Relaxed structures: amorphous Al50Mg50 oxide

A learned potential made each cell by melting and quenching, and DFT then relaxed it at 0 K.

A cell of the glass, with its volume free (Al22Mg22O55), relaxed in r2SCAN+rVV10:
99
Lattice="10.4555 0 0 0 10.4555 0 0 0 10.4555" pbc="T T T"
Al 3.291 4.399 0.263
O 3.02 8.83 0.304
Al 7.414 9.475 0.32
O 1.315 1.408 0.55
O 7.447 2.906 0.676
O 7.832 5.758 0.654
Al 4.604 8.388 0.947
O 4.795 4.159 1.019
O 1.716 4.47 1.059
Mg 5.599 2.291 1.174
Al 0.698 2.945 1.163
O 5.323 6.833 1.218
O 0.238 8.256 1.434
Mg 2.582 0.111 1.474
Al 8.315 1.525 1.456
Mg 1.027 6.442 1.643
Mg 8.18 4.26 1.822
O 7.446 8.695 1.844
O 4.029 1.427 1.996
O 9.608 2.864 2.219
Mg 7.142 6.829 2.181
O 9.406 0.319 2.273
O 6.828 0.955 2.308
O 4.226 9.076 2.565
Mg 4.835 5.338 2.686
O 2.867 6.442 2.749
Al -0.001 9.389 2.689
O 1.612 2.709 2.97
O 6.741 4.848 2.995
O 1.448 10.311 3.114
Mg 5.262 0.176 3.228
O 0.021 5.627 3.159
Mg 7.94 9.874 3.306
Mg 0.188 1.408 3.371
Al 3.338 2.323 3.352
Mg 2.065 4.764 3.405
Al 3.742 7.701 3.625
O 3.912 3.928 3.82
Mg 10.205 3.929 4.136
O 9.578 8.877 4.076
O 5.24 6.951 4.154
O 7.844 6.718 4.45
Mg 9.817 7.013 4.53
O 3.894 1.078 4.555
O 6.492 9.548 4.582
Al 7.21 5.061 4.652
Mg 2.493 10.21 4.728
O 8.486 3.924 5.022
Al 6.538 7.803 5.011
O 2.959 8.367 5.019
O 1.384 4.241 5.13
O 9.932 1.691 5.253
O 7.036 1.363 5.641
Mg 4.145 4.291 5.759
Al 8.364 2.422 5.92
O 6.07 4.908 5.993
Mg 5.116 1.332 6.07
O 0.697 6.896 6.08
O 1.259 9.888 6.242
Al 1.831 8.199 6.346
Al 7.16 10.068 6.347
Al 10.375 0.498 6.5
Al 1.381 5.292 6.453
O 7.027 8.268 6.618
O 3.11 5.558 6.863
O 4.298 2.766 6.96
O 8.83 10.31 7.068
O 5.749 0 7.423
O 8.479 2.77 7.696
O 0.548 4.468 7.747
Al 6.484 5.213 7.654
O 2.747 7.986 7.9
O 0.36 1.441 8.032
O 8.027 5.807 8.132
Al 3.718 6.507 8.209
Al 10.112 3.062 8.274
Mg 7.338 7.608 8.34
O 5.48 6.552 8.423
Al 4.581 2.941 8.633
O 3.236 0.137 8.815
O 5.98 4.016 8.845
Mg 9.472 10.395 8.94
Al 4.996 0.052 8.979
Mg 1.974 1.561 9.204
Al 2.338 9.121 9.19
Mg 7.278 2.368 9.278
O 0.596 9.252 9.269
O 3.031 3.207 9.431
Mg 1.252 5.007 9.469
O 5.395 1.656 9.597
Mg 9.024 5.356 9.692
O 3.092 5.82 9.691
O 8.504 8.541 9.669
O 10.192 3.553 9.996
O 0.146 6.42 10.095
Al 10.157 8.076 10.238
O 5.688 9.351 10.202
O 8.168 0.598 10.277
Mg 5.983 5.443 10.413

A cell of the glass, with its volume free (Al22Mg22O55), relaxed in r2SCAN+rVV10:
99
Lattice="10.2686 0 0 0 10.2686 0 0 0 10.2686" pbc="T T T"
O 4.569 9.269 0.003
O 2.678 2.552 0.29
Mg 6.773 4.135 0.292
O 0.303 1.937 0.378
O 0.39 7.232 0.351
Mg 9.335 5.878 0.484
O 7.406 5.993 0.555
Mg 6.283 10.081 0.732
Al 1.908 6.518 0.85
O 7.758 1.069 0.93
Al 1.254 3.563 0.941
O 4.957 3.573 0.952
O 5.031 6.643 1.314
Mg 2.848 9.496 1.304
O 7.231 8.589 1.467
O 2.269 4.957 1.593
O 10.054 9.643 1.626
Al 6.712 6.987 1.856
Mg 3.84 2.081 1.952
O 7.875 3.588 1.979
O 2.192 7.696 2.124
O 5.605 1.059 2.203
Mg 4.234 4.953 2.162
Mg 0.306 1.161 2.376
Mg 0.197 7.874 2.377
O 2.298 0.747 2.473
Al 7.251 1.998 2.481
O 9.558 5.86 2.457
O 0.525 3.274 2.601
Mg 8.386 9.661 2.669
O 4.307 8.973 2.808
Al 9.259 4.154 2.904
O 8.704 1.294 3.387
O 3.754 3.385 3.446
Al 3.355 7.69 3.472
Al 5.283 10.17 3.539
O 6.998 6.661 3.598
Mg 1.976 4.189 3.797
O 4.136 6.152 3.845
O 9.518 8.431 4.062
O 6.856 9.772 4.121
O 6.454 2.611 4.151
Mg 9.167 6.375 4.342
Mg 2.465 0.072 4.372
O 4.273 0.819 4.637
Al 4.693 2.531 4.665
O 8.911 4.258 4.712
O 0.878 5.638 4.682
Al 5.675 6.271 4.711
O 2.436 8.377 4.785
Mg 7.69 0.975 5.084
Mg 7.452 8.29 5.206
Al 7.337 3.654 5.37
O 0.887 0.303 5.628
Al 10.122 9.134 5.588
O 1.688 3.341 5.67
O 6.14 4.898 5.696
O 5.67 7.687 5.765
Mg 1.849 6.885 5.882
Al 0.326 4.476 5.969
O 8.651 7.02 6.106
O 4.327 2.923 6.322
O 8.564 9.846 6.271
O 7.5 2.316 6.496
Mg 10.259 1.544 6.926
O 3.513 6.344 6.915
Al 2.712 2.829 7.011
O 0.638 8.294 6.993
Al 4.601 7.713 7.122
O 9.885 3.402 7.202
Mg 4.803 4.686 7.183
O 0.718 5.764 7.247
Al 9.633 6.991 7.549
O 3.891 9.29 7.511
Mg 1.969 9.708 7.564
O 1.825 1.523 7.889
Al 8.2 9.78 8.005
Mg 6.513 2.3 8.167
O 3.099 3.947 8.35
Mg 2.287 5.673 8.361
O 6.606 0.007 8.523
O 8.78 5.743 8.589
O 5.505 7.302 8.62
O 9.402 0.603 8.704
Al 9.43 4.145 8.677
O 8.744 8.259 8.684
Al 4.824 10.163 8.711
O 5.709 4.022 8.783
O 4.646 1.588 9.01
Mg 7.315 6.873 9.073
O 8.18 3.074 9.379
Al 4.246 3.233 9.605
Al 1.699 1.341 9.671
O 1.813 9.871 9.726
O 2.975 6.79 9.77
O 0.345 4.478 9.992
Mg 10.228 9.053 10.04
Al 8.923 1.648 10.078
Al 4.556 7.455 10.109

A cell of the glass, with its volume free (Al22Mg22O55), relaxed in r2SCAN+rVV10:
99
Lattice="10.238 0 0 0 10.238 0 0 0 10.238" pbc="T T T"
O 9.593 3.457 0.133
O 8.895 6.593 0.265
O 6.968 3.509 0.414
Mg 2.664 2.207 0.668
Al 2.302 4.943 0.823
Mg 5.417 4.92 0.809
Al 7.417 7.482 0.761
Mg 9.571 9.855 0.784
Mg 2.649 7.608 0.867
O 8.346 1.038 1.014
Mg 8.449 4.716 1.089
O 0.795 8.523 1.087
O 5.32 0.673 1.185
O 4.422 3.26 1.178
Al 10.11 7.071 1.53
O 0.895 5.7 1.563
O 6.549 6.293 1.744
O 1.935 0.856 1.826
O 8.191 8.661 1.767
O 3.574 5.838 1.865
O 2.03 3.479 1.983
Mg 7.139 0.144 2.221
Mg 5.318 2.157 2.604
Al 1.468 9.594 2.619
O 2.69 8.274 2.767
Mg 3.668 4.124 3.016
O 8.974 4.335 2.952
Mg 0.723 4.38 3.038
O 10.028 9.921 3.107
O 9.611 6.983 3.228
Al 2.047 1.819 3.365
O 6.981 1.681 3.525
Al 6.023 6.245 3.46
Al 3.006 6.714 3.583
Al 8.875 8.635 3.583
O 5.592 4.495 3.672
O 3.707 2.33 3.846
Mg 8.776 2.611 4.094
O 7.344 9.376 4.086
O 2.098 0.178 4.238
O 2.373 5.162 4.181
Al 8.788 5.559 4.213
O 4.664 7.088 4.173
O 0.732 2.696 4.279
Mg 3.671 9.129 4.401
O 7.387 6.592 4.48
Al 6.899 0.608 5.013
Mg 0.199 0.155 5.114
Al 6.201 3.994 5.264
O 9.514 8.585 5.3
O 5.158 10.174 5.254
O 8.003 4.12 5.395
O 2.521 7.656 5.352
O 10.103 5.4 5.479
O 8.611 1.24 5.729
Mg 4.056 1.609 5.661
Mg 1.581 4.07 5.678
Mg 0.572 7.233 5.656
O 5.965 2.341 5.914
Mg 7.7 8.026 5.921
Mg 4.115 6.482 6.13
O 5.534 5.135 6.444
O 2.672 2.627 6.867
Al 8.888 5.093 6.926
O 0.999 10.228 6.935
O 3.481 0.123 7.039
Mg 7.604 2.436 6.994
Mg 2.302 8.768 7.017
O 6.977 9.545 6.991
Al 5.148 9.718 7.065
O 2.81 5.233 7.17
O 8.336 6.715 7.251
O 4.629 7.977 7.42
O 0.941 7.454 7.668
Mg 9.59 0.552 7.764
Al 2.143 1.108 7.823
O 7.741 4.145 7.95
O 0.222 4.788 7.988
Al 3.332 3.763 8.051
Al 6.1 4.769 8.089
Al 1.608 5.973 8.233
O 0.603 1.855 8.505
O 4.958 3.466 8.53
O 7.888 1.452 8.648
Mg 9.383 7.564 8.613
O 5.537 0.243 8.776
Al 7.282 9.889 8.772
Al 0.485 3.441 9.105
Al 5.135 7.594 9.08
O 9.017 9.407 9.076
O 5.551 5.92 9.311
O 3.091 1.023 9.451
O 2.223 3.738 9.547
O 6.684 8.32 9.64
O 2.362 6.227 9.759
Mg 5.49 2.303 9.994
O 4.027 8.492 10.123
Al 4.364 10.192 10.092
Al 8.245 2.35 10.174

A cell of the glass, with its volume free (Al22Mg22O55), relaxed in r2SCAN+rVV10:
99
Lattice="10.306 0 0 0 10.306 0 0 0 10.306" pbc="T T T"
O 1.336 3.243 0.006
Al 7.005 4.553 0.032
O 3.638 5.321 0.032
Mg 2.45 6.793 0.62
O 4.991 0.423 0.68
O 5.813 3.391 0.748
O 8.559 4.124 0.699
O 0.574 6.275 0.701
O 6.546 6.103 0.794
O 9.04 1.436 0.901
O 7.478 8.952 0.944
Al 4.469 4.454 1.283
O 1.672 0.904 1.403
O 4.054 8.42 1.488
Al 1.821 2.63 1.611
Mg 10.236 10.29 1.551
Al 8.977 2.872 1.846
O 0.797 8.565 1.762
O 3.463 3.184 1.964
Mg 5.672 9.452 2.038
Mg 5.097 1.885 2.26
Al 0.346 6.89 2.407
Mg 2.556 9.678 2.374
O 0.312 3.114 2.504
O 2.468 6.508 2.526
O 4.858 5.403 2.735
O 8.851 6.881 2.702
Mg 6.945 5.951 2.778
Al 4.221 7.117 2.795
Mg 7.979 8.631 2.955
O 6.717 0.188 3.199
O 5.953 7.735 3.192
O 8.099 2.629 3.324
O 4.027 0.558 3.352
O 9.409 10.131 3.428
O 0.581 5.398 3.842
Al 8.107 0.944 3.889
Mg 3.863 4.047 3.964
O 5.435 2.814 4.094
O 2.234 2.862 4.236
Al 0.668 3.678 4.187
Al 2.058 6.563 4.261
O 0.638 7.681 4.289
O 3.591 7.79 4.315
O 1.833 10.155 4.393
Al 2.843 1.282 4.476
O 7.512 5.043 4.486
Al 0.303 9.376 4.531
Mg 9.17 6.21 4.592
Al 7.056 3.296 4.733
Mg 5.54 0.817 4.855
O 7.72 8.182 4.932
Al 5.952 7.955 4.985
O 3.003 5.378 5.154
O 7.457 1.383 5.441
O 10.063 3.381 5.63
Mg 3.413 9.252 5.608
O 5.414 9.379 5.851
O 3.683 1.058 6.014
O 5.578 6.612 6.092
O 9.891 9.444 6.081
Al 3.85 6.267 6.389
Al 8.525 8.431 6.449
O 6.771 3.529 6.521
Mg 7.126 5.462 6.532
O 8.793 6.62 6.626
O 3.018 7.759 6.836
Mg 7.78 1.937 7.275
Al 0.242 3.193 7.286
O 1.867 2.647 7.644
Al 3.012 1.241 7.667
Mg 5.298 3.755 7.729
O 3.912 5.159 7.739
O 7.938 9.282 7.843
Mg 5.998 9.496 7.756
O 1.811 10.192 7.782
Mg 10.091 10.173 7.828
O 9.6 1.867 8.051
Al 9.671 6.38 8.124
Al 2.062 8.462 8.09
O 10.269 4.726 8.257
O 0.533 7.662 8.276
O 4.314 10.283 8.599
O 4.147 2.486 8.687
O 6.508 4.982 8.706
O 6.763 1.205 8.81
Mg 2.724 3.95 8.936
Mg 4.915 6.203 9.112
O 5.671 8.071 9.349
Al 5.182 1.337 9.5
O 8.646 6.912 9.474
O 2.864 8.153 9.596
Mg 0.331 1.566 9.808
O 10.012 9.941 9.791
Mg 8.073 0.158 9.954
Al 4.28 9.107 10.047
Al 7.195 7.526 10.24
Mg 10.246 8.034 10.199
Mg 10.271 4.655 10.263

A cell of the glass, with its volume free (Al22Mg22O55), relaxed in r2SCAN+rVV10:
99
Lattice="10.3423 0 0 0 10.3423 0 0 0 10.3423" pbc="T T T"
O 4.734 4.024 0.124
Al 5.679 5.515 0.058
O 1.212 7.748 0.32
Mg 0.959 4.221 0.527
Mg 8.808 2.303 0.735
Al 10.211 6.758 0.814
Mg 4.968 10.061 0.829
O 8.948 0.271 1.055
Al 7.312 7.759 1.089
O 1.408 0.915 1.333
O 6.634 6.159 1.363
Al 4.123 3.392 1.606
O 4.395 1.568 1.783
O 8.965 7.594 1.77
Al 2.158 8.088 1.757
O 6.262 9.013 1.776
O 2.404 3.598 1.878
O 3.407 9.391 1.904
O 0.502 5.627 1.993
Al 2.92 0.691 2.245
O 9.66 3.269 2.225
Mg 10.299 0.093 2.431
O 3.11 6.845 2.474
Mg 7.538 10.26 2.482
O 7.211 1.768 2.755
O 5.031 4.067 2.917
Mg 1.101 2.556 3.036
O 0.877 8.773 2.953
Mg 4.541 8 3.113
Mg 2.422 5.222 3.169
Mg 6.479 5.35 3.23
Al 9.815 4.914 3.292
Al 9.665 7.943 3.392
Mg 5.508 2.302 3.535
Al 8.545 2.54 3.593
O 8.618 9.304 3.833
O 2.454 1.1 3.864
O 10.041 1.402 3.909
O 8.203 4.325 3.971
O 6.039 7.136 3.955
O 0.88 4.161 4.156
O 9.664 6.46 4.237
Mg 1.771 9.616 4.72
O 3.565 8.716 4.771
O 3 5.305 5.165
O 8.131 2.095 5.32
O 4.829 2.607 5.384
O 6.26 10.182 5.409
Al 7.881 9.427 5.461
Al 6.229 6.979 5.643
Al 9.873 1.413 5.756
Mg 2.907 1.56 5.77
Al 1.367 4.334 5.828
O 5.882 5.236 5.833
O 0.815 8.346 5.83
Al 4.744 9.348 5.888
Al 4.199 4.23 5.967
Mg 2.337 7.052 6.001
Mg 8.49 3.887 6.056
O 7.749 7.795 6.129
Mg 6.402 1.714 6.239
Mg 9.665 6.824 6.178
O 1.101 0.565 6.272
O 10.299 3.074 6.489
O 9.035 10.276 6.458
O 2.593 3.28 6.64
O 3.882 0.194 6.822
O 0.822 5.682 6.764
O 5.231 7.911 6.813
O 8.28 5.444 7.187
Al 0.156 9.465 7.174
O 7.002 3.193 7.494
Al 6.408 4.88 7.504
O 4.518 4.674 7.775
O 2.714 7.101 7.948
O 9.806 7.952 7.922
Mg 1.127 3.091 8.125
Mg 7.974 7.315 8.201
Al 3.886 0.624 8.498
Mg 0.825 6.706 8.555
Mg 4.338 8.04 8.572
O 5.103 1.85 8.707
Al 3.373 5.707 8.773
O 2.457 1.582 9.004
Al 6.788 2.246 9.014
Mg 3.753 3.212 8.966
O 6.752 5.77 9.006
O 0.064 10.245 8.998
O 7.616 0.754 9.051
Mg 8.495 4.656 9.116
O 2.179 4.511 9.238
O 4.25 9.652 9.497
Al 8.727 9.954 9.711
O 0.121 2.643 9.845
O 9.941 5.672 9.825
O 7.827 8.395 9.849
Al 1.003 1.093 9.934
O 4.404 6.6 9.871
O 7.517 3.34 10.149
